Relaxed point defects in NiIr2 (Immm)

Each is one defect in a periodic cell, named by the atoms that it adds and removes. Nearby atoms may have rearranged, and its site needn't be the most stable one. Unless it was free, the lattice is the bulk crystal's, which may come from another functional.

Ge in place of one Ni atom (GeIr38Ni18), relaxed in r2SCAN:
57
Lattice="-5.4058 0 7.8487 -6.7572 -5.5307 -3.9243 -1.3514 -9.2178 3.9243" pbc="T T T"
Ir -6.751 -9.221 -1.288
Ir -6.756 -5.528 -1.247
Ni -8.103 -11.064 0.003
Ni -8.106 -7.38 0.008
Ni -5.401 -7.374 0.008
Ni -5.399 -3.685 0.008
Ni -2.696 -3.684 0
Ir -6.747 -12.891 1.31
Ir -9.447 -9.229 1.292
Ir -6.75 -9.22 1.303
Ir -4.052 -9.214 1.295
Ir -9.453 -5.528 1.293
Ir -6.758 -5.529 1.323
Ir -4.061 -5.519 1.288
Ir -1.355 -1.858 1.314
Ir -4.049 -1.848 1.301
Ir -8.102 -11.06 2.637
Ir -5.394 -11.053 2.637
Ir -10.796 -7.384 2.617
Ir -8.107 -7.382 2.63
Ir -5.401 -7.37 2.628
Ir -2.706 -7.357 2.613
Ir -5.403 -3.683 2.631
Ir -2.707 -3.699 2.635
Ni -9.46 -12.899 3.931
Ni -9.459 -9.216 3.929
Ni -6.754 -9.213 3.93
Ni -4.068 -9.215 3.926
Ge -12.158 -5.528 3.926
Ni -9.437 -5.529 3.926
Ni -6.752 -5.531 3.922
Ni -4.046 -5.528 3.923
Ni -4.045 -1.845 3.921
Ir -8.103 -11.061 5.221
Ir -10.798 -11.045 5.216
Ir -10.8 -7.385 5.238
Ir -8.105 -7.373 5.224
Ir -5.399 -7.362 5.222
Ir -2.709 -7.36 5.235
Ir -8.112 -3.691 5.215
Ir -5.404 -3.684 5.215
Ir -12.15 -12.885 6.537
Ir -6.748 -9.215 6.53
Ir -6.756 -5.524 6.549
Ir -6.76 -1.853 6.541
Ir -9.458 -12.895 6.551
Ir -9.445 -9.225 6.564
Ir -4.052 -9.215 6.558
Ir -9.454 -5.53 6.557
Ir -4.059 -5.514 6.559
Ni -8.107 -11.059 7.844
Ni -8.104 -7.37 7.843
Ni -5.4 -7.364 7.844
Ni -5.403 -3.679 7.849
Ni -10.811 -11.06 7.852
Ir -6.75 -9.216 9.101
Ir -6.754 -5.523 9.139

One Ni vacancy (Ir38Ni18), relaxed in r2SCAN:
56
Lattice="-5.4058 0 7.8487 -6.7572 -5.5307 -3.9243 -1.3514 -9.2178 3.9243" pbc="T T T"
Ir -6.757 -9.213 -1.297
Ir -6.759 -5.532 -1.349
Ni -8.115 -11.061 0.006
Ni -8.11 -7.375 0
Ni -5.408 -7.375 0
Ni -5.401 -3.696 0.002
Ni -2.703 -3.693 -0.003
Ir -6.766 -12.918 1.281
Ir -9.463 -9.216 1.3
Ir -6.755 -9.218 1.3
Ir -4.04 -9.216 1.31
Ir -9.471 -5.53 1.304
Ir -6.76 -5.534 1.288
Ir -4.056 -5.536 1.291
Ir -4.053 -1.847 1.298
Ir -1.341 -1.833 1.278
Ir -8.108 -11.072 2.629
Ir -5.409 -11.066 2.629
Ir -10.818 -7.358 2.644
Ir -8.113 -7.379 2.632
Ir -5.404 -7.374 2.628
Ir -2.694 -7.386 2.643
Ir -8.11 -3.684 2.627
Ir -5.405 -3.681 2.628
Ir -2.7 -3.686 2.624
Ni -9.462 -12.91 3.924
Ni -9.466 -9.228 3.931
Ni -6.757 -9.218 3.938
Ni -4.037 -9.224 3.92
Ni -9.477 -5.524 3.929
Ni -6.758 -5.53 3.91
Ni -4.049 -5.521 3.918
Ni -4.052 -1.839 3.925
Ir -10.815 -11.063 5.225
Ir -8.109 -11.067 5.221
Ir -10.821 -7.363 5.206
Ir -8.111 -7.374 5.221
Ir -5.401 -7.37 5.217
Ir -2.696 -7.391 5.205
Ir -8.105 -3.683 5.22
Ir -5.407 -3.677 5.219
Ir -4.044 -9.218 6.544
Ir -9.475 -5.532 6.539
Ir -6.759 -5.53 6.549
Ir -4.051 -5.532 6.548
Ir -12.174 -12.916 6.57
Ir -9.459 -9.213 6.558
Ir -6.754 -9.214 6.561
Ir -6.748 -1.831 6.568
Ni -8.113 -11.052 7.847
Ni -8.106 -7.373 7.849
Ni -5.405 -7.373 7.849
Ni -5.4 -3.687 7.843
Ni -10.811 -11.056 7.852
Ir -6.758 -5.535 9.146
Ir -6.755 -9.216 9.198

One Ir vacancy (Ir37Ni19), relaxed in r2SCAN:
56
Lattice="-5.4058 0 7.8487 -6.7572 -5.5307 -3.9243 -1.3514 -9.2178 3.9243" pbc="T T T"
Ni -6.747 -5.524 -3.898
Ir -6.75 -9.178 -1.302
Ni -8.106 -11.054 -0.004
Ni -8.077 -7.338 -0.011
Ni -5.427 -7.334 -0.011
Ni -5.429 -3.726 -0.011
Ni -2.694 -3.68 0.001
Ir -6.79 -12.918 1.312
Ir -9.465 -9.222 1.298
Ir -6.754 -9.217 1.297
Ir -4.049 -9.216 1.304
Ir -9.427 -5.528 1.274
Ir -6.753 -5.531 1.313
Ir -4.074 -5.53 1.274
Ir -4.042 -1.842 1.3
Ir -1.308 -1.82 1.313
Ir -8.107 -11.091 2.629
Ir -5.406 -11.07 2.642
Ir -10.808 -7.358 2.631
Ir -8.112 -7.383 2.625
Ir -5.4 -7.378 2.626
Ir -2.691 -7.374 2.629
Ir -5.392 -3.682 2.627
Ir -2.696 -3.679 2.629
Ni -9.432 -12.944 3.91
Ni -9.47 -9.218 3.928
Ni -6.751 -9.222 3.927
Ni -4.018 -9.217 3.95
Ni -9.476 -5.526 3.941
Ni -6.763 -5.529 3.928
Ni -4.044 -5.536 3.923
Ni -4.038 -1.834 3.925
Ir -10.805 -11.055 5.225
Ir -8.106 -11.069 5.221
Ir -8.12 -7.375 5.222
Ir -5.39 -7.376 5.22
Ir -2.67 -7.387 5.235
Ir -10.832 -7.349 5.238
Ir -8.112 -3.681 5.223
Ir -5.401 -3.684 5.223
Ir -4.004 -9.219 6.542
Ir -9.5 -5.519 6.545
Ir -6.766 -5.534 6.545
Ir -12.161 -12.909 6.554
Ir -9.462 -12.896 6.552
Ir -9.447 -9.212 6.567
Ir -6.743 -9.212 6.551
Ir -4.06 -5.533 6.557
Ir -6.749 -1.831 6.556
Ni -8.097 -11.061 7.849
Ni -8.107 -7.368 7.848
Ni -5.396 -7.373 7.846
Ni -5.405 -3.678 7.847
Ni -10.824 -11.055 7.854
Ir -6.749 -9.215 9.145
Ir -6.753 -5.522 9.143
